Relaxed structures from a DFT study of Ru(cyclo[C(CH2CH2)CHCHCHCH])(EtCp) adsorbed on Ru(10-11)

They can include metastable forms and reference structures, such as a clean host or a free molecule. Learned potentials proposed many of the starting structures, and made any amorphous part.

A slab (C14H17Ru97), relaxed in rev-vdW-DF2 with the first 48 atoms held:
128
Lattice="12.7002 0 0 -2.2867 12.4927 0 0 0 25" pbc="T T F"
Ru -0.196 1.928 6
Ru 6.154 1.928 6
Ru 1.54 4.01 6
Ru 7.89 4.01 6
Ru 3.275 6.092 6
Ru 9.625 6.092 6
Ru -1.339 8.174 6
Ru 5.011 8.174 6
Ru 0.396 10.256 6
Ru 6.746 10.256 6
Ru 2.132 12.338 6
Ru 8.482 12.338 6
Ru 2.401 1.528 6.343
Ru 8.751 1.528 6.343
Ru 4.136 3.61 6.343
Ru 10.486 3.61 6.343
Ru -0.478 5.692 6.343
Ru 5.872 5.692 6.343
Ru 1.257 7.774 6.343
Ru 7.607 7.774 6.343
Ru 2.993 9.856 6.343
Ru 9.343 9.856 6.343
Ru -1.622 11.938 6.343
Ru 4.728 11.938 6.343
Ru 4.419 1.61 8.058
Ru 10.769 1.61 8.058
Ru -0.196 3.692 8.058
Ru 6.154 3.692 8.058
Ru 1.54 5.774 8.058
Ru 7.89 5.774 8.058
Ru 3.275 7.856 8.058
Ru 9.625 7.856 8.058
Ru -1.339 9.939 8.058
Ru 5.011 9.939 8.058
Ru 0.396 12.021 8.058
Ru 6.746 12.021 8.058
Ru 0.665 1.21 8.401
Ru 7.015 1.21 8.401
Ru 2.401 3.292 8.401
Ru 8.751 3.292 8.401
Ru 4.136 5.374 8.401
Ru 10.486 5.374 8.401
Ru -0.478 7.456 8.401
Ru 5.872 7.456 8.401
Ru 1.257 9.539 8.401
Ru 7.607 9.539 8.401
Ru 2.993 11.621 8.401
Ru 9.343 11.621 8.401
Ru 9.024 1.3 10.137
Ru 10.746 3.389 10.098
Ru -0.212 5.463 10.139
Ru 6.153 5.465 10.148
Ru 1.534 7.532 10.12
Ru 5.013 11.711 10.119
Ru 2.685 1.298 10.176
Ru 4.414 3.383 10.16
Ru 7.883 7.544 10.156
Ru 3.263 9.633 10.159
Ru 9.613 9.634 10.154
Ru -1.34 11.713 10.177
Ru 5.275 0.881 10.5
Ru 11.613 0.904 10.492
Ru 0.652 2.96 10.492
Ru 7.017 2.975 10.472
Ru 2.395 5.068 10.464
Ru 8.754 5.063 10.47
Ru 4.131 7.154 10.473
Ru 10.482 7.156 10.478
Ru -0.48 9.239 10.481
Ru 5.857 9.229 10.476
Ru 1.242 11.323 10.509
Ru 7.608 11.315 10.485
Ru 7.321 0.954 12.136
Ru 9.042 3.05 12.131
Ru 2.712 3.101 12.143
Ru 10.793 5.112 12.132
Ru 4.449 5.154 12.137
Ru -0.177 7.203 12.135
Ru 6.186 7.2 12.14
Ru 1.545 9.286 12.148
Ru 7.892 9.274 12.137
Ru 0.962 0.973 12.153
Ru 9.655 11.344 12.196
Ru 3.288 11.355 12.205
Ru 5.328 2.716 12.431
Ru 7.016 4.749 12.419
Ru 0.661 4.769 12.41
Ru 2.39 6.813 12.404
Ru 8.751 6.813 12.428
Ru 10.466 8.848 12.415
Ru 4.145 8.882 12.43
Ru 5.836 10.984 12.404
Ru 9.843 0.552 12.499
Ru 11.602 2.689 12.493
Ru -0.48 10.884 12.518
Ru 3.611 0.559 12.575
H 3.781 2.3 13.387
Ru 1.595 10.973 14.216
C 10.412 11.88 14.221
C 0.669 0.707 14.27
C 12.3 1.721 14.316
C 8.953 12.091 14.254
C 10.988 1.05 14.35
C 3.232 0.436 14.577
H 8.295 11.367 14.733
H 1.706 7.995 14.843
H -1.864 11.028 14.764
H -0.223 2.64 14.889
H 10.19 1.445 14.984
H 4.026 9.401 15.032
C 1.908 0.939 15.103
H 4.04 0.877 15.187
H 2.018 2.035 15.222
H -1.037 8.87 15.233
C 1.828 8.975 15.302
C 3.048 9.717 15.398
C 0.788 9.7 15.967
H 1.723 0.55 16.131
C 2.777 10.921 16.12
C -0.603 9.198 16.197
H 3.494 11.701 16.361
C 1.385 10.902 16.461
H -1.233 10.018 16.578
H -0.047 7.174 16.791
H 0.861 11.667 17.032
C -0.634 8.019 17.18
H 11.034 7.672 17.331
H -0.217 8.304 18.157

A slab (C14H17Ru97), relaxed in rev-vdW-DF2 with the first 48 atoms held:
128
Lattice="12.7002 0 0 -2.2867 12.4927 0 0 0 25" pbc="T T F"
Ru -0.196 1.928 6
Ru 6.154 1.928 6
Ru 1.54 4.01 6
Ru 7.89 4.01 6
Ru 3.275 6.092 6
Ru 9.625 6.092 6
Ru -1.339 8.174 6
Ru 5.011 8.174 6
Ru 0.396 10.256 6
Ru 6.746 10.256 6
Ru 2.132 12.338 6
Ru 8.482 12.338 6
Ru 2.401 1.528 6.343
Ru 8.751 1.528 6.343
Ru 4.136 3.61 6.343
Ru 10.486 3.61 6.343
Ru -0.478 5.692 6.343
Ru 5.872 5.692 6.343
Ru 1.257 7.774 6.343
Ru 7.607 7.774 6.343
Ru 2.993 9.856 6.343
Ru 9.343 9.856 6.343
Ru -1.622 11.938 6.343
Ru 4.728 11.938 6.343
Ru 4.419 1.61 8.058
Ru 10.769 1.61 8.058
Ru -0.196 3.692 8.058
Ru 6.154 3.692 8.058
Ru 1.54 5.774 8.058
Ru 7.89 5.774 8.058
Ru 3.275 7.856 8.058
Ru 9.625 7.856 8.058
Ru -1.339 9.939 8.058
Ru 5.011 9.939 8.058
Ru 0.396 12.021 8.058
Ru 6.746 12.021 8.058
Ru 0.665 1.21 8.401
Ru 7.015 1.21 8.401
Ru 2.401 3.292 8.401
Ru 8.751 3.292 8.401
Ru 4.136 5.374 8.401
Ru 10.486 5.374 8.401
Ru -0.478 7.456 8.401
Ru 5.872 7.456 8.401
Ru 1.257 9.539 8.401
Ru 7.607 9.539 8.401
Ru 2.993 11.621 8.401
Ru 9.343 11.621 8.401
Ru 9.023 1.302 10.138
Ru 4.413 3.381 10.145
Ru 10.745 3.39 10.094
Ru -0.211 5.464 10.142
Ru 6.155 5.464 10.149
Ru 1.535 7.535 10.128
Ru 5.012 11.712 10.124
Ru 2.68 1.301 10.159
Ru 7.882 7.543 10.158
Ru 3.261 9.633 10.163
Ru 9.615 9.635 10.155
Ru -1.342 11.713 10.177
Ru 5.272 0.882 10.501
Ru 11.614 0.91 10.494
Ru 0.653 2.967 10.493
Ru 7.008 2.973 10.481
Ru 2.397 5.066 10.471
Ru 8.753 5.062 10.47
Ru 4.131 7.152 10.471
Ru 10.482 7.157 10.477
Ru -0.475 9.243 10.482
Ru 5.858 9.229 10.473
Ru 1.243 11.328 10.52
Ru 7.612 11.317 10.486
Ru 7.326 0.949 12.143
Ru 9.042 3.05 12.131
Ru 2.724 3.093 12.129
Ru 4.446 5.133 12.137
Ru 10.798 5.112 12.131
Ru -0.175 7.199 12.133
Ru 6.186 7.196 12.142
Ru 7.894 9.276 12.137
Ru 0.965 0.99 12.152
Ru 1.552 9.295 12.162
Ru 3.291 11.349 12.213
Ru 9.655 11.346 12.2
Ru 5.306 2.7 12.415
Ru 7.016 4.746 12.424
Ru 0.667 4.767 12.418
Ru 2.399 6.812 12.407
Ru 8.752 6.812 12.429
Ru 10.466 8.85 12.417
Ru 4.155 8.881 12.422
Ru 5.84 10.981 12.405
Ru 3.617 0.58 12.528
Ru 9.846 0.551 12.504
Ru 11.602 2.692 12.499
Ru -0.49 10.895 12.51
H 3.585 1.602 13.984
Ru 1.529 11.098 14.233
C 10.461 11.932 14.212
C 0.673 0.784 14.279
C 12.26 1.755 14.335
C 8.995 12.086 14.259
C 10.977 1.032 14.363
C 3.253 0.633 14.693
H 1.783 8.064 14.69
H -1.78 11.094 14.749
H 8.367 11.336 14.739
H -0.304 2.672 14.922
H -1.107 8.925 14.917
H 10.158 1.396 14.99
H 3.986 9.605 15.081
C 1.865 1.045 15.177
C 1.808 9.032 15.19
H 1.893 2.137 15.365
C 2.974 9.835 15.414
H 3.994 0.888 15.47
C 0.685 9.646 15.835
C -0.684 9.05 15.938
H -0.08 6.958 16.035
H 1.664 0.58 16.164
C 2.586 10.961 16.196
C 1.175 10.843 16.441
H -1.349 9.741 16.481
H 3.242 11.756 16.542
C -0.677 7.675 16.618
H 11 7.278 16.685
H 0.571 11.534 17.025
H -0.256 7.732 17.632

A slab (C14H17Ru97), relaxed in rev-vdW-DF2 with the first 48 atoms held:
128
Lattice="12.7002 0 0 -2.2867 12.4927 0 0 0 25" pbc="T T F"
Ru -0.196 1.928 6
Ru 6.154 1.928 6
Ru 1.54 4.01 6
Ru 7.89 4.01 6
Ru 3.275 6.092 6
Ru 9.625 6.092 6
Ru -1.339 8.174 6
Ru 5.011 8.174 6
Ru 0.396 10.256 6
Ru 6.746 10.256 6
Ru 2.132 12.338 6
Ru 8.482 12.338 6
Ru 2.401 1.528 6.343
Ru 8.751 1.528 6.343
Ru 4.136 3.61 6.343
Ru 10.486 3.61 6.343
Ru -0.478 5.692 6.343
Ru 5.872 5.692 6.343
Ru 1.257 7.774 6.343
Ru 7.607 7.774 6.343
Ru 2.993 9.856 6.343
Ru 9.343 9.856 6.343
Ru -1.622 11.938 6.343
Ru 4.728 11.938 6.343
Ru 4.419 1.61 8.058
Ru 10.769 1.61 8.058
Ru -0.196 3.692 8.058
Ru 6.154 3.692 8.058
Ru 1.54 5.774 8.058
Ru 7.89 5.774 8.058
Ru 3.275 7.856 8.058
Ru 9.625 7.856 8.058
Ru -1.339 9.939 8.058
Ru 5.011 9.939 8.058
Ru 0.396 12.021 8.058
Ru 6.746 12.021 8.058
Ru 0.665 1.21 8.401
Ru 7.015 1.21 8.401
Ru 2.401 3.292 8.401
Ru 8.751 3.292 8.401
Ru 4.136 5.374 8.401
Ru 10.486 5.374 8.401
Ru -0.478 7.456 8.401
Ru 5.872 7.456 8.401
Ru 1.257 9.539 8.401
Ru 7.607 9.539 8.401
Ru 2.993 11.621 8.401
Ru 9.343 11.621 8.401
Ru 2.672 1.278 10.104
Ru 4.409 3.389 10.146
Ru 6.163 5.461 10.12
Ru 7.89 7.556 10.143
Ru 9.615 9.626 10.127
Ru -1.353 11.704 10.123
Ru 5.003 11.722 10.148
Ru 9.013 1.299 10.164
Ru 10.75 3.385 10.153
Ru -0.188 5.449 10.164
Ru 1.548 7.536 10.185
Ru 3.261 9.633 10.154
Ru 5.247 0.924 10.507
Ru 11.616 0.893 10.481
Ru 0.662 2.968 10.471
Ru 6.978 2.988 10.502
Ru 2.403 5.063 10.512
Ru 8.74 5.064 10.484
Ru 10.489 7.14 10.48
Ru 4.135 7.164 10.459
Ru -0.475 9.222 10.473
Ru 5.86 9.234 10.486
Ru 1.237 11.311 10.489
Ru 7.602 11.308 10.477
Ru 0.963 0.934 12.123
Ru 7.324 0.965 12.146
Ru 2.609 2.941 12.148
Ru 9.051 3.034 12.148
Ru 10.788 5.09 12.134
Ru 6.181 7.227 12.124
Ru 7.912 9.293 12.148
Ru 3.313 11.364 12.12
Ru 9.631 11.366 12.145
Ru 4.501 5.275 12.162
Ru -0.2 7.164 12.151
Ru 1.593 9.296 12.195
Ru 9.892 0.573 12.431
Ru 11.62 2.643 12.423
Ru 7.043 4.789 12.42
Ru 8.736 6.826 12.418
Ru 4.186 8.931 12.426
Ru 10.442 8.914 12.447
Ru -0.518 11.006 12.429
Ru 5.874 10.999 12.418
Ru 3.559 0.554 12.495
Ru 0.678 4.637 12.503
Ru 5.296 2.723 12.562
Ru 2.448 6.789 12.599
Ru 3.121 4.353 13.922
C -0.68 8.449 14.033
C 0.355 9.517 14.067
C -0.008 7.177 14.268
C 1.647 8.867 14.325
C 5.319 1.433 14.441
H 6.222 0.813 14.452
C 1.447 7.404 14.47
H 11.022 8.62 14.517
H 0.13 10.485 14.557
C 3.984 0.855 14.686
H -0.531 6.361 14.771
C 5.291 2.799 14.871
H 2.456 9.374 14.86
H 1.555 12.283 14.902
H 6.178 3.371 15.142
H 1.086 2.085 15.204
H 0.789 4.912 15.24
C 3.195 1.851 15.344
H -0.96 12.14 15.273
C 1.853 5.129 15.444
C 3.973 3.058 15.466
C 2.101 6.624 15.588
H 3.182 6.849 15.635
C 1.822 1.662 15.916
C 1.431 0.215 16.21
H 3.878 3.7 16.346
H 2.091 4.6 16.38
H 1.676 6.986 16.554
H 0.455 0.18 16.715
H 1.736 2.277 16.827
H -0.118 12.205 16.854

A slab (C14H17Ru97), relaxed in rev-vdW-DF2 with the first 48 atoms held:
128
Lattice="12.7002 0 0 -2.2867 12.4927 0 0 0 25" pbc="T T F"
Ru -0.196 1.928 6
Ru 6.154 1.928 6
Ru 1.54 4.01 6
Ru 7.89 4.01 6
Ru 3.275 6.092 6
Ru 9.625 6.092 6
Ru -1.339 8.174 6
Ru 5.011 8.174 6
Ru 0.396 10.256 6
Ru 6.746 10.256 6
Ru 2.132 12.338 6
Ru 8.482 12.338 6
Ru 2.401 1.528 6.343
Ru 8.751 1.528 6.343
Ru 4.136 3.61 6.343
Ru 10.486 3.61 6.343
Ru -0.478 5.692 6.343
Ru 5.872 5.692 6.343
Ru 1.257 7.774 6.343
Ru 7.607 7.774 6.343
Ru 2.993 9.856 6.343
Ru 9.343 9.856 6.343
Ru -1.622 11.938 6.343
Ru 4.728 11.938 6.343
Ru 4.419 1.61 8.058
Ru 10.769 1.61 8.058
Ru -0.196 3.692 8.058
Ru 6.154 3.692 8.058
Ru 1.54 5.774 8.058
Ru 7.89 5.774 8.058
Ru 3.275 7.856 8.058
Ru 9.625 7.856 8.058
Ru -1.339 9.939 8.058
Ru 5.011 9.939 8.058
Ru 0.396 12.021 8.058
Ru 6.746 12.021 8.058
Ru 0.665 1.21 8.401
Ru 7.015 1.21 8.401
Ru 2.401 3.292 8.401
Ru 8.751 3.292 8.401
Ru 4.136 5.374 8.401
Ru 10.486 5.374 8.401
Ru -0.478 7.456 8.401
Ru 5.872 7.456 8.401
Ru 1.257 9.539 8.401
Ru 7.607 9.539 8.401
Ru 2.993 11.621 8.401
Ru 9.343 11.621 8.401
Ru 9.023 1.307 10.126
Ru 4.405 3.387 10.144
Ru 10.765 3.384 10.14
Ru -0.209 5.462 10.148
Ru 6.148 5.464 10.15
Ru 1.533 7.543 10.132
Ru 5.019 11.712 10.11
Ru 2.67 1.294 10.156
Ru 7.876 7.541 10.153
Ru 3.259 9.632 10.155
Ru 9.616 9.626 10.156
Ru -1.334 11.705 10.194
Ru 5.278 0.887 10.491
Ru 11.634 0.901 10.477
Ru 0.661 2.966 10.497
Ru 7.007 2.978 10.479
Ru 2.396 5.07 10.478
Ru 8.749 5.057 10.478
Ru 4.125 7.154 10.48
Ru 10.485 7.15 10.486
Ru -0.479 9.241 10.489
Ru 5.849 9.228 10.482
Ru 1.248 11.332 10.492
Ru 7.602 11.308 10.479
Ru 7.311 0.958 12.137
Ru 9.047 3.05 12.146
Ru 2.714 3.082 12.133
Ru 4.436 5.136 12.143
Ru 10.79 5.127 12.149
Ru -0.173 7.213 12.139
Ru 6.172 7.196 12.149
Ru 7.878 9.269 12.13
Ru 1.001 0.936 12.226
Ru 1.531 9.324 12.163
Ru 9.592 11.331 12.154
Ru 3.309 11.363 12.165
Ru 9.836 0.599 12.444
Ru 5.304 2.706 12.409
Ru 11.626 2.693 12.448
Ru 7.008 4.747 12.422
Ru 0.663 4.769 12.422
Ru 2.384 6.824 12.411
Ru 8.738 6.816 12.424
Ru 10.456 8.83 12.425
Ru 4.131 8.891 12.45
Ru 5.852 10.994 12.406
Ru 3.638 0.569 12.517
Ru -0.488 10.894 12.597
H 3.804 1.643 13.905
C 11.367 0.06 14.041
C 12.416 1.116 14.103
Ru 1.811 11.118 14.248
C 9.73 11.265 14.281
C 0.995 0.459 14.369
C -1.521 11.484 14.44
H 10.356 0.246 14.497
H 12.198 2.096 14.584
H 3.937 8.839 14.633
C 3.505 0.66 14.679
H 9.212 10.431 14.76
H 5.421 11.095 14.901
H 6.657 0.866 15.041
H 1.318 8.254 15.045
C 3.19 9.51 15.096
C 2.115 1.037 15.19
H 2.026 2.14 15.209
H -0.992 10.918 15.213
H 4.275 0.997 15.391
C 1.828 9.154 15.382
C 3.508 10.745 15.757
C 4.857 11.389 15.815
C 7.128 0.416 15.932
H 8.15 0.815 15.997
H 1.999 0.69 16.238
C 1.296 10.159 16.241
C 2.316 11.138 16.446
H 0.3 10.171 16.676
H 5.417 10.947 16.662
H 6.582 0.754 16.827
H 2.21 12.031 17.058
